Relaxed structures: Fm-3m SnTe(110) on F-43m ZnS(110)

3 cells of SnTe(110) on 4 of ZnS(110), with [1-1-2] along [1-10]; the film is strained by −2.1% and −2.1% in the plane and +1.8% along its normal. The learned potential PET-MAD placed the film on the substrate, for up to three pairs of terminations. DFT then relaxed up to 6 Å on each side of the interface, with the rest of the substrate held and the rest of the film rigid, and the same atoms of each slab alone.

The interface (40 S, 30 Sn, 30 Te and 40 Zn atoms), relaxed in r2SCAN+rVV10:
140
Lattice="7.595 0 0 0 10.7409 0 0 0 53.76" pbc="T T F"
S 3.796 4.121 6.645
S 7.593 4.121 6.645
S 3.796 9.491 6.645
S 7.593 9.491 6.645
Zn 1.896 3.067 7.21
Zn 5.693 3.067 7.21
Zn 1.896 8.438 7.21
Zn 5.693 8.438 7.21
Zn 0.002 5.366 8.585
Zn 3.799 5.366 8.585
Zn 0.002 10.737 8.585
Zn 3.799 10.737 8.585
S 1.9 1.343 8.687
S 5.697 1.343 8.687
S 1.9 6.714 8.687
S 5.697 6.714 8.687
S 0.001 4.047 10.544
S 3.799 4.047 10.544
S 0.001 9.418 10.544
S 3.799 9.418 10.544
Zn 1.9 2.696 10.593
Zn 5.697 2.696 10.593
Zn 1.9 8.066 10.593
Zn 5.697 8.066 10.593
Zn 0 0 12.464
Zn 3.798 0 12.464
S 1.899 1.343 12.464
S 5.696 1.343 12.464
Zn 0 5.37 12.464
Zn 3.798 5.37 12.464
S 1.899 6.713 12.464
S 5.696 6.713 12.464
Zn 1.899 2.685 14.362
Zn 5.696 2.685 14.362
S 0 4.028 14.362
S 3.798 4.028 14.362
Zn 1.899 8.056 14.362
Zn 5.696 8.056 14.362
S 0 9.398 14.362
S 3.798 9.398 14.362
Zn 0 0 16.261
Zn 3.798 0 16.261
S 1.899 1.343 16.261
S 5.696 1.343 16.261
Zn 0 5.37 16.261
Zn 3.798 5.37 16.261
S 1.899 6.713 16.261
S 5.696 6.713 16.261
Zn 1.899 2.685 18.16
Zn 5.696 2.685 18.16
S 0 4.028 18.16
S 3.798 4.028 18.16
Zn 1.899 8.056 18.16
Zn 5.696 8.056 18.16
S 0 9.398 18.16
S 3.798 9.398 18.16
Zn 7.58 -0.001 20.048
S 1.898 1.323 20.023
Zn 7.589 5.375 20.039
S 5.7 6.726 20.05
Zn 3.808 0.002 20.058
S 5.694 1.361 20.092
Zn 3.811 5.374 20.07
S 1.901 6.72 20.071
Zn 1.964 2.676 21.906
S 0.014 3.978 21.919
Zn 5.664 2.684 22.043
S 3.806 4.053 21.984
Zn 5.662 8.017 22.005
Zn 1.92 8.084 21.974
S 3.809 9.417 21.981
S 7.578 9.387 21.955
Zn 7.588 5.699 23.392
Zn 0.066 0.322 23.492
Zn 3.748 0.141 23.764
S 1.938 1.496 23.849
Zn 3.761 5.435 23.877
S 5.664 6.707 23.866
S 1.89 6.818 23.909
S 5.702 1.359 23.996
Te 3.603 4.462 26.439
Sn 6.352 2.757 26.508
Sn 3.747 9.827 26.523
Sn 1.085 6.155 26.704
Te 6.223 8.217 26.797
Te 0.993 0.78 26.916
Te 4.884 0.993 28.482
Sn 4.898 6.269 28.625
Te 2.366 8.137 28.583
Sn 2.295 2.656 28.765
Sn 7.37 9.841 28.942
Te 7.395 4.508 28.961
Te 1.113 0.979 31.24
Sn 6.155 2.743 31.224
Te 3.61 4.525 31.218
Sn 1.091 6.256 31.198
Te 6.09 8.029 31.262
Sn 3.628 9.848 31.257
Te 4.872 0.933 33.409
Sn 2.341 2.724 33.409
Te 7.404 4.514 33.409
Sn 4.872 6.304 33.409
Te 2.341 8.094 33.409
Sn 7.404 9.884 33.409
Te 1.075 0.933 35.69
Sn 6.138 2.724 35.69
Te 3.607 4.514 35.69
Sn 1.075 6.304 35.69
Te 6.138 8.094 35.69
Sn 3.607 9.884 35.69
Te 4.872 0.933 37.972
Sn 2.341 2.724 37.972
Te 7.404 4.514 37.972
Sn 4.872 6.304 37.972
Te 2.341 8.094 37.972
Sn 7.404 9.884 37.972
Te 1.075 0.933 40.253
Sn 6.138 2.724 40.253
Te 3.607 4.514 40.253
Sn 1.075 6.304 40.253
Te 6.138 8.094 40.253
Sn 3.607 9.884 40.253
Te 4.872 0.933 42.534
Sn 2.341 2.724 42.534
Te 7.404 4.514 42.534
Sn 4.872 6.304 42.534
Te 2.341 8.094 42.534
Sn 7.404 9.884 42.534
Te 1.076 0.931 44.942
Te 3.608 4.512 44.942
Te 6.139 8.092 44.942
Sn 6.14 2.728 45.029
Sn 1.076 6.308 45.029
Sn 3.608 9.889 45.029
Sn 2.337 2.727 47.003
Sn 4.869 6.307 47.003
Sn 7.401 9.888 47.003
Te 4.872 0.936 47.092
Te 7.404 4.516 47.092
Te 2.341 8.096 47.092

The strained slab of Fm-3m SnTe(110) alone (30 Sn and 30 Te atoms), relaxed in r2SCAN+rVV10:
60
Lattice="7.595 0 0 0 10.7409 0 0 0 33.6" pbc="T T F"
Te 1.115 0.912 6.577
Te 3.646 4.493 6.577
Te 6.178 8.073 6.577
Sn 6.058 2.782 6.74
Sn 0.995 6.363 6.74
Sn 3.527 9.943 6.74
Sn 2.353 2.724 8.624
Sn 4.884 6.305 8.623
Sn 7.415 9.886 8.624
Te 4.909 0.908 8.776
Te 7.441 4.488 8.775
Te 2.377 8.068 8.775
Te 1.111 0.913 11.136
Te 3.643 4.493 11.136
Te 6.174 8.073 11.136
Sn 6.122 2.742 11.194
Sn 1.059 6.322 11.194
Sn 3.59 9.902 11.194
Te 4.892 0.924 13.34
Sn 2.36 2.714 13.34
Te 7.423 4.504 13.34
Sn 4.892 6.295 13.34
Te 2.36 8.085 13.34
Sn 7.423 9.875 13.34
Te 1.094 0.924 15.621
Sn 6.158 2.714 15.621
Te 3.626 4.504 15.621
Sn 1.094 6.295 15.621
Te 6.158 8.085 15.621
Sn 3.626 9.875 15.621
Te 4.892 0.924 17.903
Sn 2.36 2.714 17.903
Te 7.423 4.504 17.903
Sn 4.892 6.295 17.903
Te 2.36 8.085 17.903
Sn 7.423 9.875 17.903
Te 1.094 0.924 20.184
Sn 6.158 2.714 20.184
Te 3.626 4.504 20.184
Sn 1.094 6.295 20.184
Te 6.158 8.085 20.184
Sn 3.626 9.875 20.184
Te 4.892 0.924 22.465
Sn 2.36 2.714 22.465
Te 7.423 4.504 22.465
Sn 4.892 6.295 22.465
Te 2.36 8.085 22.465
Sn 7.423 9.875 22.465
Te 1.095 0.922 24.873
Te 3.627 4.502 24.873
Te 6.159 8.083 24.873
Sn 6.159 2.719 24.96
Sn 1.096 6.299 24.96
Sn 3.627 9.879 24.96
Sn 2.357 2.718 26.934
Sn 4.888 6.298 26.934
Sn 7.42 9.878 26.934
Te 4.891 0.926 27.023
Te 7.423 4.507 27.023
Te 2.36 8.087 27.023
